Relaxed crystal structures

Gd2GeWO8 (I-4), relaxed in r2SCAN:
{"group": "I-4", "cell": {"a": 5.15, "c": 11.174}, "sites": [["Gd", "2a", 0, 0, 0], ["Gd", "2c", 0, 0.5, 0.25], ["Ge", "2b", 0, 0, 0.5], ["W", "2d", 0, 0.5, 0.75], ["O", "8g", 0.1538, 0.2436, 0.8321], ["O", "8g", 0.1659, 0.7621, 0.4133]]}

Sn3Ge5O12 (R3), relaxed in r2SCAN:
{"group": "R3", "cell": {"a": 4.915, "c": 43.136}, "sites": [["Ge", "3a", 0, 0, 0.047], ["Sn", "3a", 0, 0, 0.9492], ["Ge", "3a", 0, 0, 0.3338], ["Ge", "3a", 0, 0, 0.667], ["O", "9b", -0.0004, 0.6518, 0.0242], ["O", "9b", 0.0003, 0.3668, 0.9762], ["Sn", "3a", 0, 0, 0.5483], ["Sn", "3a", 0, 0, 0.4459], ["Ge", "3a", 0, 0, 0.8307], ["Ge", "3a", 0, 0, 0.1639], ["O", "9b", -0.0002, 0.6361, 0.5217], ["O", "9b", 0.0002, 0.3632, 0.4733]]}

Na2Ge3O6 (R-3), relaxed in r2SCAN:
{"group": "R-3", "cell": {"a": 5.246, "c": 16.327}, "sites": [["Ge", "3a", 0, 0, 0], ["Ge", "6c", 0, 0, 0.4259], ["Na", "6c", 0, 0, 0.1921], ["O", "18f", 0.2699, 0.3094, 0.0691]]}
